Relaxed point defects in TaPd6Cd (P4/mmm)

Each is one defect in a periodic cell, named by the atoms that it adds and removes. Nearby atoms may have rearranged, and its site needn't be the most stable one. Unless it was free, the lattice is the bulk crystal's, which may come from another functional.

One interstitial C atom (CCd8Pd48Ta8), relaxed in r2SCAN with the lattice free:
65
Lattice="7.9643 -7.927 0 0 -7.927 7.9393 -15.9286 15.854 -15.8785" pbc="T T T"
Pd -13.935 11.886 -13.847
Cd -7.969 7.923 -11.916
Pd -9.953 9.895 -11.916
Pd -9.935 3.959 -9.851
Pd -7.957 1.972 -9.827
Pd -3.984 1.972 -9.827
Pd -5.971 3.959 -9.83
Pd -7.957 5.946 -9.827
Pd -11.925 5.955 -9.849
Pd -13.935 7.929 -9.842
Pd -9.953 7.923 -9.827
Pd -5.971 1.968 -7.947
Pd -1.999 1.974 -7.947
Ta -11.799 3.959 -7.947
Ta -7.949 3.959 -7.947
Ta -3.993 3.959 -7.947
Pd -9.943 5.944 -7.947
Pd -13.935 6.024 -7.947
Ta -11.934 7.923 -7.947
Ta -7.972 7.922 -7.947
Pd -5.971 0.002 -6.051
Pd -1.989 -0.004 -6.066
Pd -7.957 1.972 -6.066
Pd -3.984 1.972 -6.066
Pd -5.971 3.959 -6.063
Pd -7.957 5.946 -6.066
Pd -9.935 3.959 -6.043
Pd -11.925 5.955 -6.044
Cd -3.963 -3.968 -3.963
Pd -5.971 -1.973 -3.96
Pd -1.989 -1.977 -3.977
Cd -3.973 -0.004 -3.977
Cd -0.005 -0.004 -3.977
Pd -5.971 1.964 -3.994
Pd -1.989 1.968 -3.977
Cd -7.978 3.959 -3.991
Pd 1.993 -3.968 -2.046
Pd -0.016 -5.964 -1.91
Pd 4.003 -5.964 -1.91
Pd -2.007 -3.968 -1.911
Pd -3.984 -1.981 -1.888
Pd -0.016 -1.972 -1.91
Pd -5.971 -0.011 -1.903
Pd -1.989 -0.004 -1.888
Pd 1.993 -6.033 -0.007
Ta -0.142 -3.968 -0.007
C 1.993 -3.968 -0.007
Pd -5.971 -1.977 -0.007
Pd -1.999 -1.983 -0.007
Ta -3.97 -0.005 -0.007
Ta -0.007 -0.004 -0.007
Pd 1.993 -7.938 1.888
Pd 5.976 -7.931 1.873
Pd -0.016 -5.964 1.895
Pd 4.003 -5.964 1.895
Pd -2.007 -3.968 1.897
Pd -3.984 -1.981 1.873
Pd -0.016 -1.972 1.895
Pd 1.993 -9.9 3.946
Cd -3.963 -3.968 3.949
Cd 7.95 -11.895 3.976
Pd 5.976 -9.904 3.962
Cd 3.992 -7.931 3.962
Pd 1.993 -5.963 3.979
Pd 5.985 -13.88 7.932
